Relaxed structures from a DFT study of the Si vacancy at the Frank partial of interstitial type in Si (Fd-3m)

They can include metastable forms and reference structures, such as a clean host or a free molecule. Learned potentials proposed many of the starting structures, and made any amorphous part.

The defect in the dipole's cell (Si623), relaxed in r2SCAN:
623
Lattice="20.0514 -20.3168 -0.0005 20.2121 20.3168 -0.0013 0 0 15.3992" pbc="T T T"
Si 25.358 -12.376 0.02
Si 18.639 -9.776 0.016
Si 14.115 -9.176 0.001
Si 20.89 -9.016 0.037
Si 14.134 -6.781 0.04
Si 32.328 -3.705 0.038
Si 25.562 6.787 0.029
Si 18.794 9.029 0.042
Si 21.044 9.773 0.016
Si 14.332 12.421 0.032
Si 16.604 12.999 0.016
Si 25.383 -10.028 0.056
Si 27.67 -9.485 0.1
Si 27.684 -7.092 0.114
Si 20.922 -6.661 0.076
Si 29.955 -6.493 0.123
Si 23.204 -5.964 0.095
Si 16.368 -5.902 0.065
Si 23.254 -3.586 0.133
Si 16.383 -3.52 0.115
Si 11.799 -2.814 0.118
Si 18.663 -2.736 0.124
Si 21.037 2.755 0.121
Si 27.901 2.839 0.091
Si 23.317 3.534 0.106
Si 16.448 3.61 0.136
Si 23.327 5.915 0.058
Si 16.49 5.988 0.098
Si 9.773 6.572 0.13
Si 18.77 6.677 0.076
Si 12.037 7.156 0.117
Si 12.035 9.541 0.101
Si 14.318 10.074 0.062
Si 30.005 -4.075 0.169
Si 25.543 -2.868 0.158
Si 18.714 -0.363 0.187
Si 20.992 0.382 0.184
Si 14.162 2.9 0.165
Si 9.753 4.172 0.176
Si 25.537 -0.447 0.258
Si 14.173 0.476 0.277
Si 11.911 -0.293 0.426
Si 27.802 0.343 0.371
Si 31.93 1.429 1.16
Si 8.296 -1.336 1.476
Si 6.008 -1.134 1.605
Si 19.696 -19.153 1.745
Si 5.937 1.128 1.66
Si 37.74 1.945 1.738
Si 3.824 1.958 1.745
Si 22.088 18.35 1.74
Si 17.553 -16.032 1.834
Si 6.385 -4.768 1.841
Si 8.503 -3.634 1.838
Si 35.791 -1.839 1.818
Si 31.292 3.627 1.779
Si 33.326 4.826 1.826
Si 22.129 16.008 1.842
Si 19.942 19.157 1.773
Si 24.111 -16.059 1.872
Si 19.743 -15.216 1.855
Si 13.093 -13.18 1.874
Si 26.439 -13.243 1.943
Si 19.744 -12.884 1.895
Si 15.268 -12.232 1.889
Si 21.98 -12.143 1.918
Si 15.278 -9.876 1.924
Si 10.81 -9.584 1.885
Si 17.502 -9.021 1.944
Si 10.857 -7.202 1.884
Si 33.337 -4.711 1.916
Si 35.598 -4.159 1.911
Si 6.356 4.746 1.899
Si 28.843 7.199 1.868
Si 22.192 9.034 1.944
Si 28.89 9.581 1.88
Si 24.421 9.89 1.919
Si 17.701 12.168 1.928
Si 24.429 12.247 1.886
Si 19.938 12.886 1.9
Si 26.614 13.222 1.863
Si 19.935 15.216 1.86
Si 28.741 -10.423 2.027
Si 22.012 -9.806 1.958
Si 24.29 -9.166 1.982
Si 31.005 -7.466 2.035
Si 24.325 -6.798 2.015
Si 17.522 -6.658 1.985
Si 26.61 -6.163 2.04
Si 12.977 -6.036 1.967
Si 19.783 -5.88 2.003
Si 12.967 -3.597 2.033
Si 19.819 -3.515 2.044
Si 15.228 -2.736 2.047
Si 33.845 -0.597 2.016
Si 24.477 2.753 2.037
Si 19.882 3.535 2.042
Si 26.738 3.612 2.015
Si 19.912 5.899 2.003
Si 26.718 6.047 1.956
Si 13.103 6.217 2.045
Si 22.175 6.672 1.98
Si 15.383 6.837 2.02
Si 8.691 7.511 2.039
Si 15.405 9.203 1.988
Si 17.68 9.831 1.963
Si 10.954 10.466 2.027
Si 13.254 13.278 1.956
Si 26.667 -3.747 2.071
Si 28.955 -3.066 2.109
Si 22.108 -2.781 2.059
Si 22.14 -0.404 2.115
Si 17.571 0.425 2.119
Si 17.593 2.803 2.064
Si 10.787 3.163 2.136
Si 13.066 3.807 2.081
Si 15.303 -0.339 2.174
Si 24.412 0.357 2.161
Si 28.958 -0.596 2.319
Si 10.871 0.723 2.427
Si 31.093 0.216 3.099
Si 8.818 -0.063 3.339
Si 34.606 1.525 3.357
Si 5.03 -1.925 3.552
Si 7.141 1.6 3.579
Si 34.475 3.932 3.63
Si 20.719 -18.345 3.678
Si 16.398 -15.347 3.749
Si 32.568 -1.535 3.711
Si 2.874 -1.157 3.66
Si 36.921 -1.172 3.715
Si 36.833 1.13 3.694
Si 2.813 1.156 3.664
Si 30.021 4.113 3.737
Si 18.986 18.323 3.718
Si 20.822 -16.004 3.777
Si 23.04 -15.262 3.799
Si 16.395 -12.993 3.799
Si 23.074 -12.947 3.84
Si 18.612 -12.145 3.822
Si 11.952 -10.241 3.815
Si 14.114 -9.173 3.849
Si 9.707 -6.544 3.799
Si 5.181 -4.215 3.757
Si 9.726 -4.152 3.786
Si 32.278 -3.832 3.819
Si 7.438 3.886 3.821
Si 29.998 6.516 3.767
Si 32.117 7.711 3.791
Si 25.578 9.18 3.845
Si 27.741 10.243 3.805
Si 21.049 12.115 3.83
Si 27.785 12.609 3.791
Si 23.262 12.921 3.809
Si 16.612 12.983 3.846
Si 23.225 15.242 3.772
Si 16.641 15.302 3.81
Si 18.873 15.993 3.793
Si 25.354 -12.383 3.868
Si 25.376 -10.037 3.905
Si 18.634 -9.791 3.863
Si 27.661 -9.499 3.948
Si 20.886 -9.023 3.885
Si 14.134 -6.778 3.889
Si 20.921 -6.666 3.923
Si 23.204 -5.967 3.942
Si 16.369 -5.902 3.913
Si 27.924 2.832 3.94
Si 23.326 5.915 3.908
Si 16.49 5.988 3.948
Si 18.769 6.677 3.925
Si 25.561 6.788 3.878
Si 18.793 9.029 3.89
Si 12.034 9.54 3.949
Si 21.043 9.774 3.866
Si 14.319 10.07 3.912
Si 14.336 12.416 3.881
Si 27.666 -7.112 3.962
Si 29.93 -6.518 3.971
Si 29.96 -4.109 4.007
Si 23.256 -3.589 3.978
Si 16.384 -3.519 3.964
Si 25.549 -2.877 4.002
Si 11.798 -2.813 3.968
Si 18.663 -2.736 3.972
Si 18.715 -0.363 4.035
Si 20.993 0.382 4.029
Si 21.038 2.755 3.969
Si 14.161 2.9 4.015
Si 23.317 3.535 3.953
Si 16.448 3.61 3.986
Si 9.751 4.172 4.025
Si 9.772 6.571 3.979
Si 12.036 7.155 3.966
Si 25.584 -0.458 4.091
Si 14.171 0.476 4.128
Si 27.867 0.324 4.207
Si 11.908 -0.292 4.278
Si 31.493 1.364 5.213
Si 8.294 -1.334 5.328
Si 33.769 1.125 5.447
Si 6.006 -1.134 5.456
Si 5.934 1.128 5.507
Si 19.739 -19.151 5.615
Si 35.857 -1.95 5.621
Si 3.821 1.957 5.592
Si 37.804 1.973 5.628
Si 33.35 4.685 5.601
Si 22.101 18.35 5.606
Si 19.957 19.155 5.639
Si 24.109 -16.06 5.722
Si 17.547 -16.007 5.681
Si 19.742 -15.21 5.703
Si 13.106 -13.281 5.669
Si 19.747 -12.88 5.744
Si 15.263 -12.258 5.722
Si 10.807 -9.579 5.733
Si 10.855 -7.198 5.735
Si 6.385 -4.767 5.691
Si 35.637 -4.247 5.75
Si 8.503 -3.632 5.689
Si 33.742 -1.122 5.663
Si 31.212 3.631 5.666
Si 6.354 4.743 5.749
Si 28.849 7.19 5.706
Si 28.891 9.575 5.723
Si 24.429 12.247 5.737
Si 26.613 13.222 5.712
Si 19.943 15.207 5.723
Si 22.134 16.008 5.695
Si 26.436 -13.246 5.793
Si 21.981 -12.146 5.767
Si 15.274 -9.895 5.763
Si 22.007 -9.81 5.807
Si 24.283 -9.177 5.831
Si 17.499 -9.029 5.79
Si 17.52 -6.663 5.831
Si 12.977 -6.035 5.817
Si 33.338 -4.711 5.758
Si 26.72 6.046 5.803
Si 22.175 6.673 5.83
Si 22.191 9.035 5.794
Si 15.405 9.201 5.839
Si 17.679 9.831 5.812
Si 24.421 9.89 5.769
Si 17.701 12.169 5.775
Si 19.941 12.879 5.758
Si 13.25 13.277 5.803
Si 28.737 -10.429 5.876
Si 30.999 -7.474 5.883
Si 24.31 -6.813 5.865
Si 26.59 -6.19 5.891
Si 19.783 -5.883 5.85
Si 26.636 -3.784 5.922
Si 12.967 -3.596 5.883
Si 19.819 -3.516 5.891
Si 22.11 -2.783 5.905
Si 15.228 -2.736 5.896
Si 17.593 2.804 5.913
Si 24.48 2.753 5.879
Si 19.882 3.535 5.89
Si 26.742 3.612 5.856
Si 13.065 3.807 5.931
Si 19.912 5.899 5.853
Si 13.102 6.217 5.895
Si 15.382 6.836 5.871
Si 8.688 7.506 5.888
Si 10.951 10.46 5.876
Si 28.914 -3.132 5.97
Si 22.151 -0.405 5.951
Si 15.304 -0.338 6.023
Si 17.572 0.426 5.968
Si 24.429 0.356 5.989
Si 10.785 3.163 5.986
Si 28.836 -0.692 6.23
Si 10.863 0.723 6.28
Si 30.901 0.089 7.078
Si 8.806 -0.058 7.194
Si 5.039 -1.926 7.409
Si 7.117 1.599 7.44
Si 34.693 1.939 7.404
Si 20.75 -18.344 7.547
Si 2.887 -1.157 7.521
Si 36.847 -1.155 7.549
Si 2.837 1.156 7.527
Si 36.829 1.155 7.547
Si 20.819 -16.003 7.627
Si 23.037 -15.264 7.65
Si 16.465 -15.232 7.613
Si 11.964 -10.267 7.641
Si 9.706 -6.544 7.649
Si 5.184 -4.217 7.609
Si 9.725 -4.151 7.637
Si 32.52 -1.589 7.551
Si 29.97 4.152 7.604
Si 34.514 4.224 7.575
Si 29.99 6.54 7.625
Si 32.139 7.673 7.603
Si 27.784 12.608 7.639
Si 23.228 15.242 7.625
Si 18.866 16.008 7.642
Si 18.934 18.349 7.563
Si 16.429 -12.913 7.652
Si 23.071 -12.95 7.691
Si 25.35 -12.389 7.719
Si 18.64 -12.103 7.674
Si 18.648 -9.762 7.714
Si 14.117 -9.181 7.691
Si 20.896 -9.009 7.735
Si 14.136 -6.784 7.734
Si 32.246 -3.878 7.686
Si 7.433 3.883 7.673
Si 25.562 6.788 7.726
Si 18.793 9.03 7.74
Si 25.578 9.18 7.695
Si 21.044 9.772 7.719
Si 27.742 10.241 7.651
Si 21.051 12.111 7.686
Si 14.332 12.413 7.731
Si 23.263 12.921 7.661
Si 16.614 12.961 7.706
Si 16.65 15.272 7.674
Si 25.367 -10.046 7.755
Si 27.652 -9.514 7.799
Si 27.65 -7.133 7.813
Si 20.923 -6.658 7.773
Si 29.912 -6.55 7.824
Si 23.202 -5.966 7.793
Si 16.37 -5.904 7.76
Si 23.249 -3.59 7.83
Si 16.385 -3.521 7.812
Si 11.798 -2.814 7.819
Si 18.665 -2.737 7.82
Si 21.039 2.755 7.816
Si 27.897 2.827 7.794
Si 23.319 3.534 7.799
Si 16.448 3.612 7.836
Si 23.327 5.915 7.756
Si 16.489 5.99 7.8
Si 9.768 6.568 7.83
Si 18.769 6.678 7.775
Si 12.033 7.152 7.817
Si 12.032 9.536 7.8
Si 14.316 10.068 7.762
Si 29.933 -4.155 7.864
Si 25.536 -2.881 7.854
Si 18.72 -0.363 7.88
Si 21.001 0.381 7.873
Si 14.161 2.9 7.865
Si 9.748 4.169 7.876
Si 25.53 -0.458 7.955
Si 14.171 0.476 7.975
Si 11.909 -0.293 8.125
Si 27.787 0.312 8.078
Si 31.399 1.358 9.085
Si 8.293 -1.334 9.182
Si 6.006 -1.134 9.316
Si 33.679 1.157 9.291
Si 5.916 1.127 9.378
Si 19.745 -19.147 9.476
Si 17.555 -15.993 9.539
Si 13.079 -13.214 9.548
Si 6.385 -4.77 9.544
Si 8.501 -3.633 9.54
Si 35.836 -1.944 9.473
Si 33.73 -1.098 9.471
Si 3.797 1.954 9.476
Si 37.817 1.983 9.479
Si 31.189 3.644 9.507
Si 33.303 4.781 9.507
Si 22.132 16.009 9.545
Si 22.084 18.351 9.452
Si 19.937 19.159 9.483
Si 24.102 -16.063 9.576
Si 19.749 -15.204 9.559
Si 26.432 -13.248 9.645
Si 19.749 -12.873 9.597
Si 15.262 -12.237 9.58
Si 21.983 -12.144 9.619
Si 15.272 -9.88 9.618
Si 10.818 -9.598 9.57
Si 17.501 -9.021 9.642
Si 10.861 -7.212 9.576
Si 33.33 -4.727 9.615
Si 35.624 -4.243 9.59
Si 6.349 4.742 9.6
Si 28.841 7.207 9.56
Si 22.193 9.034 9.646
Si 28.889 9.584 9.574
Si 24.422 9.89 9.62
Si 17.703 12.16 9.634
Si 24.429 12.248 9.59
Si 19.938 12.886 9.607
Si 26.615 13.219 9.564
Si 19.939 15.217 9.571
Si 28.734 -10.433 9.728
Si 22.007 -9.808 9.659
Si 24.282 -9.179 9.683
Si 30.996 -7.482 9.737
Si 24.305 -6.816 9.716
Si 17.52 -6.658 9.684
Si 26.584 -6.197 9.741
Si 12.98 -6.042 9.663
Si 19.783 -5.88 9.703
Si 12.969 -3.6 9.73
Si 19.817 -3.516 9.743
Si 15.23 -2.738 9.744
Si 24.468 2.753 9.732
Si 19.883 3.535 9.74
Si 26.726 3.612 9.709
Si 19.912 5.901 9.703
Si 26.718 6.048 9.652
Si 13.102 6.218 9.746
Si 22.176 6.672 9.68
Si 15.381 6.842 9.723
Si 8.685 7.503 9.74
Si 15.402 9.209 9.694
Si 17.681 9.826 9.667
Si 10.948 10.454 9.729
Si 13.248 13.267 9.659
Si 26.623 -3.791 9.773
Si 28.899 -3.149 9.82
Si 22.107 -2.783 9.759
Si 22.132 -0.406 9.811
Si 17.575 0.425 9.814
Si 17.594 2.803 9.762
Si 10.787 3.163 9.836
Si 13.066 3.808 9.781
Si 15.305 -0.34 9.87
Si 24.4 0.357 9.856
Si 28.802 -0.712 10.075
Si 10.874 0.723 10.127
Si 30.856 0.076 10.938
Si 8.821 -0.06 11.04
Si 34.654 1.965 11.232
Si 5.022 -1.924 11.26
Si 7.143 1.601 11.282
Si 20.671 -18.348 11.449
Si 32.519 -1.563 11.392
Si 2.864 -1.155 11.373
Si 36.83 -1.137 11.396
Si 2.777 1.158 11.408
Si 36.789 1.174 11.383
Si 29.957 4.167 11.448
Si 34.505 4.247 11.431
Si 18.917 18.361 11.413
Si 20.811 -16.007 11.486
Si 23.032 -15.266 11.504
Si 16.461 -15.226 11.467
Si 23.067 -12.951 11.544
Si 16.428 -12.906 11.505
Si 18.64 -12.1 11.526
Si 11.956 -10.244 11.507
Si 14.116 -9.174 11.548
Si 9.712 -6.553 11.494
Si 5.177 -4.215 11.46
Si 9.73 -4.157 11.483
Si 32.252 -3.856 11.536
Si 7.437 3.887 11.521
Si 29.984 6.554 11.477
Si 32.121 7.708 11.481
Si 25.58 9.18 11.545
Si 27.745 10.239 11.507
Si 21.047 12.117 11.536
Si 27.788 12.605 11.492
Si 23.26 12.924 11.512
Si 23.22 15.246 11.479
Si 16.644 15.283 11.518
Si 18.859 16.019 11.489
Si 25.348 -12.389 11.571
Si 25.368 -10.044 11.607
Si 18.648 -9.759 11.566
Si 20.896 -9.007 11.587
Si 14.135 -6.779 11.588
Si 20.924 -6.656 11.625
Si 23.203 -5.965 11.645
Si 16.369 -5.902 11.613
Si 27.892 2.83 11.64
Si 23.327 5.915 11.607
Si 16.49 5.989 11.648
Si 18.769 6.679 11.628
Si 25.562 6.789 11.577
Si 18.792 9.032 11.596
Si 21.043 9.775 11.569
Si 14.315 10.082 11.62
Si 14.328 12.432 11.596
Si 16.612 12.971 11.556
Si 27.653 -9.511 11.65
Si 27.653 -7.127 11.664
Si 29.916 -6.542 11.675
Si 29.94 -4.145 11.716
Si 23.25 -3.588 11.683
Si 16.384 -3.52 11.663
Si 25.538 -2.877 11.708
Si 11.801 -2.817 11.666
Si 18.663 -2.737 11.672
Si 18.712 -0.363 11.734
Si 20.989 0.382 11.729
Si 21.035 2.755 11.669
Si 14.163 2.9 11.714
Si 23.314 3.535 11.653
Si 16.45 3.61 11.685
Si 9.751 4.172 11.726
Si 9.771 6.571 11.681
Si 12.036 7.155 11.668
Si 12.034 9.54 11.652
Si 25.528 -0.456 11.81
Si 14.175 0.475 11.825
Si 27.791 0.314 11.933
Si 11.914 -0.294 11.975
Si 31.372 1.353 12.896
Si 8.3 -1.338 13.024
Si 33.649 1.208 13.132
Si 6.012 -1.135 13.155
Si 5.942 1.127 13.211
Si 35.821 -1.92 13.324
Si 33.723 -1.048 13.329
Si 3.831 1.958 13.302
Si 31.179 3.64 13.34
Si 22.062 18.36 13.305
Si 19.909 19.169 13.341
Si 19.599 -19.141 13.377
Si 24.111 -16.058 13.424
Si 17.526 -16.013 13.396
Si 19.729 -15.218 13.413
Si 13.078 -13.222 13.407
Si 15.257 -12.243 13.434
Si 10.811 -9.584 13.433
Si 10.857 -7.203 13.433
Si 6.387 -4.769 13.39
Si 35.628 -4.22 13.434
Si 8.506 -3.637 13.385
Si 37.611 1.963 13.415
Si 33.296 4.768 13.368
Si 28.847 7.198 13.423
Si 28.891 9.58 13.433
Si 24.431 12.246 13.437
Si 26.616 13.22 13.412
Si 19.924 15.227 13.424
Si 22.119 16.017 13.397
Si 26.439 -13.243 13.495
Si 19.738 -12.884 13.45
Si 21.976 -12.147 13.471
Si 15.271 -9.883 13.472
Si 22.007 -9.81 13.51
Si 24.284 -9.174 13.533
Si 17.498 -9.023 13.494
Si 17.519 -6.659 13.535
Si 12.979 -6.038 13.517
Si 33.332 -4.658 13.49
Si 6.356 4.747 13.45
Si 26.719 6.049 13.504
Si 22.176 6.671 13.53
Si 22.194 9.033 13.494
Si 15.405 9.203 13.54
Si 17.678 9.838 13.52
Si 24.423 9.889 13.468
Si 17.696 12.179 13.491
Si 19.934 12.894 13.458
Si 13.247 13.317 13.524
Si 28.741 -10.422 13.579
Si 31.005 -7.466 13.588
Si 24.313 -6.809 13.568
Si 26.595 -6.182 13.592
Si 19.782 -5.881 13.554
Si 26.64 -3.773 13.626
Si 12.968 -3.598 13.582
Si 19.817 -3.516 13.594
Si 22.106 -2.782 13.61
Si 15.229 -2.737 13.596
Si 17.594 2.803 13.613
Si 24.47 2.754 13.584
Si 19.882 3.534 13.592
Si 26.73 3.615 13.559
Si 13.067 3.807 13.63
Si 19.913 5.898 13.553
Si 13.103 6.217 13.595
Si 15.383 6.838 13.571
Si 8.691 7.512 13.591
Si 10.956 10.467 13.58
Si 28.924 -3.123 13.674
Si 22.13 -0.404 13.662
Si 15.305 -0.339 13.723
Si 17.572 0.425 13.669
Si 24.398 0.359 13.708
Si 10.788 3.162 13.685
Si 28.843 -0.684 13.938
Si 10.873 0.722 13.976
Si 30.909 0.131 14.805
Si 8.819 -0.065 14.888
Si 5.035 -1.927 15.1
Si 7.143 1.6 15.131
Si 20.73 -18.347 15.241
Si 2.881 -1.157 15.208
Si 2.822 1.155 15.219
Si 20.823 -16.005 15.329
Si 16.423 -15.285 15.326
Si 23.04 -15.258 15.35
Si 9.708 -6.546 15.349
Si 5.181 -4.217 15.306
Si 9.727 -4.153 15.336
Si 36.793 -1.124 15.265
Si 36.46 1.167 15.335
Si 34.15 1.857 15.31
Si 29.988 4.128 15.316
Si 34.446 4.165 15.302
Si 29.991 6.526 15.339
Si 32.123 7.7 15.34
Si 27.785 12.609 15.341
Si 23.224 15.245 15.32
Si 18.843 16.032 15.345
Si 18.89 18.377 15.269
Si 16.4 -12.949 15.358
Si 23.076 -12.943 15.391
Si 18.618 -12.123 15.377
Si 11.954 -10.248 15.36
Si 32.666 -1.365 15.385
Si 7.44 3.886 15.371
Si 25.579 9.179 15.396
Si 27.742 10.243 15.357
Si 21.05 12.113 15.379
Si 23.262 12.922 15.358
Si 16.621 15.323 15.388
